Relaxed point defects in YKCa2Te4 (Cmmm)

Each is one defect in a periodic cell, named by the atoms that it adds and removes. Nearby atoms may have rearranged, and its site needn't be the most stable one. Unless it was free, the lattice is the bulk crystal's, which may come from another functional.

One Te vacancy (Ca16K8Te31Y8), relaxed in r2SCAN+rVV10:
63
Lattice="0 -9.2337 -8.9671 0 18.4674 0 12.8691 9.2337 17.9343" pbc="T T T"
Y 0 9.245 -8.934
K 0 -4.742 -8.843
Te 0 -2.122 -6.725
Te 0 2.095 -6.725
Te 0 7.131 -6.725
K 0 -4.742 -4.607
Y 0 -0.018 -4.473
Te 3.084 -0.007 -4.48
K 0 4.606 -4.479
Y 0 9.245 -4.517
Te 3.071 9.236 -4.493
Te 0 11.339 -2.26
Ca 3.206 -2.32 -2.243
Te 0 -2.124 -2.238
Te 0 2.105 -2.224
Ca 3.215 2.304 -2.241
Ca 3.206 6.914 -2.241
Te 0 7.11 -2.246
Ca 3.215 11.537 -2.243
Te 3.071 0.002 0.01
K 6.43 -0.01 -0.003
Te 3.345 4.604 0.008
Y 6.432 4.608 0.001
Y 0 9.216 -0.011
Te 3.084 9.227 -0.004
K 0 13.839 -0.005
Te 3.354 13.842 0.002
Ca 3.213 2.278 2.242
Te 6.426 2.495 2.242
Te 6.434 6.72 2.242
Ca 3.218 6.923 2.242
Ca 3.216 11.532 2.242
Te 6.443 11.728 2.242
Te 6.435 15.954 2.242
Ca 3.218 16.151 2.242
Te 3.345 4.604 4.475
Y 6.432 4.608 4.482
Te 9.515 4.609 4.482
K 6.439 9.224 4.487
Te 3.354 13.842 4.482
Y 6.437 13.841 4.482
Te 9.524 13.838 4.475
K 6.43 18.457 4.487
Ca 9.654 2.304 6.726
Te 6.435 2.498 6.725
Te 6.435 6.717 6.725
Ca 9.663 6.914 6.726
Ca 9.654 11.537 6.724
Te 6.435 11.732 6.725
Te 6.435 15.95 6.725
Ca 9.663 16.148 6.725
Te 9.524 4.604 8.975
Te 9.785 9.227 8.963
Te 9.515 13.842 8.969
K 6.439 18.457 8.964
Te 9.798 18.469 8.977
Y 6.437 23.075 8.968
Ca 9.651 6.923 11.209
Ca 9.653 11.532 11.209
Ca 9.651 16.151 11.209
Ca 9.656 20.746 11.209
Te 9.798 18.469 13.441
Te 9.785 9.227 13.454
